Relaxed structures: Pnma Ca2SiO4(100) on P3221 SiO2(01-11)

2 cells of Ca2SiO4(100) on 2 of SiO2(01-11), with [001] along [2-1-10]; the film is strained by +1.4% and −3.9% in the plane and +1.4% along its normal. The learned potential PET-MAD placed the film on the substrate, for up to three pairs of terminations. DFT then relaxed up to 6 Å on each side of the interface, with the rest of the substrate held and the rest of the film rigid, and the same atoms of each slab alone.

The interface (32 Ca, 136 O and 52 Si atoms), relaxed in r2SCAN+rVV10:
220
Lattice="4.874 0 0 0 13.6808 0 0 0 56" pbc="T T F"
O 3.545 5.478 7.334
O 1.108 12.318 7.334
O 1.809 3.472 8.133
O 4.245 10.313 8.133
Si 2.731 4.816 8.448
Si 0.294 11.656 8.448
O 4.761 1.616 8.598
O 2.324 8.456 8.598
Si 1.31 2.265 9.018
Si 3.747 9.106 9.018
O 2.303 0.99 9.146
O 4.74 7.83 9.146
O 1.646 5.864 9.237
O 4.083 12.705 9.237
Si 3.807 0.562 9.303
Si 1.37 7.403 9.303
O 3.58 4.306 9.806
O 1.143 11.146 9.806
O 1.1 2.708 10.579
O 3.537 9.549 10.579
O 4.152 0.84 11.249
O 1.715 7.68 11.249
Si 3.594 4.703 11.337
Si 1.157 11.543 11.337
O 4.586 5.973 11.621
O 2.149 12.813 11.621
Si 0.173 2.236 11.771
Si 2.61 9.077 11.771
O 2.179 5.136 11.972
O 4.616 11.976 11.972
O 4.017 3.386 12.2
Si 1.16 6.329 12.191
O 1.58 10.226 12.2
Si 3.597 13.17 12.191
O 1.107 1.922 13.026
O 3.544 8.762 13.026
O 1.107 6.646 13.767
O 3.544 13.487 13.767
Si 1.132 2.183 14.622
Si 3.569 9.024 14.622
O 4.112 5.115 14.77
O 1.675 11.955 14.77
O 2.092 3.444 14.942
O 4.529 10.285 14.942
Si 0.173 6.402 15.057
Si 2.61 13.242 15.057
O 4.529 2.519 15.172
O 2.092 9.36 15.172
O 1.675 0.849 15.345
O 4.112 7.689 15.345
Si 3.569 3.78 15.493
Si 1.132 10.621 15.493
O 1.107 6.158 16.348
O 3.544 12.998 16.348
O 3.544 4.042 17.088
O 1.107 10.882 17.088
Si 1.132 6.419 17.944
Si 3.569 13.259 17.944
O 1.675 2.51 18.092
O 4.112 9.351 18.092
O 4.529 0.84 18.264
O 2.092 7.68 18.264
Si 2.61 3.797 18.379
Si 0.173 10.638 18.379
O 4.529 6.755 18.494
O 2.092 13.595 18.494
O 1.675 5.085 18.666
O 4.112 11.925 18.666
Si 1.132 1.176 18.814
Si 3.569 8.016 18.814
O 3.544 3.553 19.669
O 1.107 10.393 19.669
O 1.107 1.437 20.41
O 3.544 8.277 20.41
Si 1.069 10.741 21.231
O 4.002 0.006 21.32
Si 3.718 3.905 21.253
O 1.983 12.05 21.425
O 4.734 5.141 21.58
Si 0.152 1.2 21.689
O 4.434 11.068 21.678
Si 2.715 8.235 21.797
O 2.282 4.267 21.872
O 1.859 6.869 21.928
O 4.246 2.578 22.005
O 1.682 9.463 21.996
Si 3.46 12.326 21.998
Si 1.271 5.421 22.349
O 0.963 0.801 23.024
O 3.84 8.399 22.961
O 3.369 12.479 23.573
O 1.132 5.34 23.964
Si 3.773 8.189 24.545
Si 1.195 1.157 24.58
O 2.255 2.395 24.623
O 3.909 6.605 24.843
O 2.277 8.381 25.13
O 1.779 10.942 25.071
Si 2.803 12.22 25.059
O 4.684 1.556 25.348
Si 0.155 5.477 25.253
O 4.129 4.128 25.393
O 1.847 13.577 25.361
O 4.754 9.102 25.452
Si 3.514 2.669 25.607
Si 1.398 9.58 25.818
O 3.961 12.193 26.102
O 0.711 6.011 26.644
O 2.897 2.382 27.105
Ca 2.878 6.746 27.086
Ca 3.148 0.025 27.414
O 1.822 9.41 27.402
O 2.675 4.84 28.096
O 2.013 11.964 28.108
Si 3.165 3.376 28.47
Si 2.566 10.517 28.514
O 4.761 3.271 28.611
O 4.128 10.266 28.653
Ca 0.602 5.289 29.034
O 3.867 7.025 29.079
O 4.01 0.158 29.398
Ca 0.414 8.611 29.655
Ca 0.424 11.973 29.658
O 2.452 2.87 29.826
O 1.893 10.193 29.985
Ca 0.532 1.807 30.086
O 1.654 6.793 30.555
Si 3.276 6.79 30.611
O 1.671 13.64 30.762
Si 3.273 13.669 30.862
O 3.928 5.428 31.244
O 3.898 8.059 31.468
O 3.878 12.287 31.501
O 3.881 1.228 31.744
Ca 3.023 3.404 32.068
Ca 2.969 10.166 32.063
Ca 0.56 6.727 32.77
Ca 0.56 13.568 32.77
O 1.479 1.994 33.407
O 1.479 4.619 33.404
O 1.479 8.834 33.407
O 1.479 11.459 33.404
Si 0.84 3.307 34.152
O 4.099 3.307 34.187
Si 0.84 10.147 34.152
O 4.099 10.147 34.187
O 4.4 6.727 34.816
O 4.4 13.568 34.816
Ca 2.931 1.597 35.252
Ca 2.93 5.017 35.251
Ca 2.931 8.438 35.252
Ca 2.93 11.857 35.251
O 1.46 3.307 35.687
O 1.46 10.148 35.687
O 1.761 6.727 36.316
O 1.761 13.567 36.316
Si 0.146 6.727 36.35
Si 0.146 13.567 36.35
O 4.381 1.198 37.098
O 4.381 5.414 37.097
O 4.381 8.039 37.098
O 4.381 12.255 37.097
Ca 0.426 3.307 37.733
Ca 0.426 10.147 37.733
Ca 2.863 6.726 38.434
Ca 2.863 13.566 38.434
O 1.946 1.994 39.069
O 1.944 4.619 39.07
O 1.946 8.834 39.069
O 1.944 11.459 39.07
Si 2.583 3.307 39.816
Si 2.583 10.147 39.816
O 4.198 3.307 39.851
O 4.198 10.147 39.851
O 3.897 6.726 40.48
O 3.897 13.567 40.48
Ca 0.493 1.596 40.913
Ca 0.493 5.016 40.917
Ca 0.493 8.436 40.913
Ca 0.493 11.857 40.917
O 1.963 3.306 41.35
O 1.963 10.146 41.35
O 1.663 6.727 41.979
Si 3.277 6.727 42.014
O 1.663 13.567 41.979
Si 3.277 13.567 42.014
O 3.915 1.198 42.762
O 3.917 5.414 42.76
O 3.915 8.039 42.762
O 3.917 12.254 42.76
Ca 2.997 3.306 43.397
Ca 2.997 10.147 43.397
Ca 0.541 6.728 44.106
Ca 0.541 13.569 44.106
O 1.457 1.994 44.687
O 1.456 4.619 44.684
O 1.457 8.834 44.687
O 1.456 11.46 44.684
Si 0.835 3.307 45.426
Si 0.835 10.147 45.426
O 4.102 3.308 45.546
O 4.102 10.148 45.546
O 4.33 6.727 46.111
O 4.33 13.568 46.111
Ca 2.885 1.536 46.527
Ca 2.884 5.079 46.525
Ca 2.885 8.376 46.527
Ca 2.884 11.919 46.525
O 1.506 3.308 46.957
O 1.506 10.148 46.957
O 1.695 6.726 47.483
O 1.695 13.567 47.483
Si 0.102 6.728 47.657
Si 0.102 13.568 47.657
O 4.411 1.279 48.332
O 4.409 5.337 48.334
O 4.411 8.12 48.332
O 4.409 12.177 48.334
Ca 0.249 3.309 48.678
Ca 0.249 10.15 48.678

The strained slab of Pnma Ca2SiO4(100) alone (32 Ca, 64 O and 16 Si atoms), relaxed in r2SCAN+rVV10:
112
Lattice="4.874 0 0 0 13.6808 0 0 0 34.56" pbc="T T F"
Ca 2.687 6.738 6.689
Ca 2.688 13.578 6.689
O 1.978 1.924 7.026
O 1.978 4.71 7.026
O 1.978 8.765 7.026
O 1.978 11.551 7.027
Si 2.543 3.317 7.704
Si 2.543 10.158 7.704
O 4.138 3.317 7.874
O 4.138 10.158 7.874
O 3.945 6.738 8.4
O 3.945 13.578 8.401
Ca 0.451 1.667 8.831
Ca 0.451 4.967 8.831
Ca 0.451 8.508 8.831
Ca 0.451 11.807 8.831
O 1.896 3.317 9.248
O 1.896 10.158 9.248
O 1.665 6.738 9.809
O 1.665 13.578 9.81
Si 3.272 6.737 9.931
Si 3.272 13.578 9.931
O 3.896 1.211 10.672
O 3.896 5.423 10.672
O 3.896 8.051 10.672
O 3.896 12.264 10.672
Ca 2.977 3.317 11.262
Ca 2.977 10.158 11.262
Ca 0.56 6.737 11.966
Ca 0.56 13.578 11.966
O 1.479 2.004 12.603
O 1.478 4.629 12.601
O 1.479 8.844 12.603
O 1.478 11.469 12.601
Si 0.839 3.317 13.349
Si 0.839 10.157 13.349
O 4.099 3.317 13.384
O 4.099 10.158 13.384
O 4.4 6.737 14.013
O 4.4 13.578 14.013
Ca 2.93 1.607 14.448
Ca 2.929 5.027 14.448
Ca 2.93 8.448 14.448
Ca 2.929 11.868 14.448
O 1.46 3.317 14.883
O 1.46 10.158 14.883
Si 0.146 6.737 15.547
O 1.76 6.737 15.512
Si 0.146 13.577 15.547
O 1.76 13.578 15.512
O 4.381 1.208 16.295
O 4.381 5.425 16.293
O 4.381 8.049 16.295
O 4.381 12.265 16.293
Ca 0.426 3.317 16.929
Ca 0.426 10.158 16.929
Ca 2.862 6.736 17.63
Ca 2.862 13.577 17.63
O 1.945 2.004 18.265
O 1.943 4.629 18.266
O 1.945 8.844 18.265
O 1.943 11.47 18.266
Si 2.583 3.317 19.012
O 4.197 3.317 19.047
Si 2.583 10.157 19.012
O 4.197 10.158 19.047
O 3.897 6.737 19.676
O 3.897 13.577 19.676
Ca 0.493 1.606 20.109
Ca 0.493 5.027 20.114
Ca 0.493 8.446 20.109
Ca 0.493 11.867 20.114
O 1.963 3.316 20.546
O 1.963 10.156 20.546
O 1.662 6.737 21.176
Si 3.277 6.737 21.211
O 1.662 13.578 21.176
Si 3.277 13.577 21.211
O 3.915 1.209 21.958
O 3.916 5.424 21.957
O 3.915 8.049 21.958
O 3.916 12.265 21.957
Ca 2.996 3.317 22.593
Ca 2.996 10.157 22.593
Ca 0.54 6.739 23.302
Ca 0.54 13.579 23.302
O 1.456 2.004 23.883
O 1.456 4.629 23.881
O 1.456 8.845 23.883
O 1.456 11.47 23.881
Si 0.834 3.317 24.622
Si 0.834 10.158 24.622
O 4.102 3.318 24.742
O 4.102 10.158 24.742
O 4.33 6.737 25.308
O 4.33 13.578 25.308
Ca 2.885 1.546 25.724
Ca 2.884 5.089 25.722
Ca 2.885 8.387 25.724
Ca 2.884 11.93 25.722
O 1.506 3.318 26.154
O 1.506 10.159 26.154
O 1.694 6.737 26.68
O 1.694 13.577 26.68
Si 0.101 6.738 26.853
Si 0.101 13.578 26.853
O 4.411 1.29 27.529
O 4.409 5.347 27.53
O 4.411 8.13 27.529
O 4.409 12.188 27.53
Ca 0.249 3.32 27.874
Ca 0.249 10.16 27.874
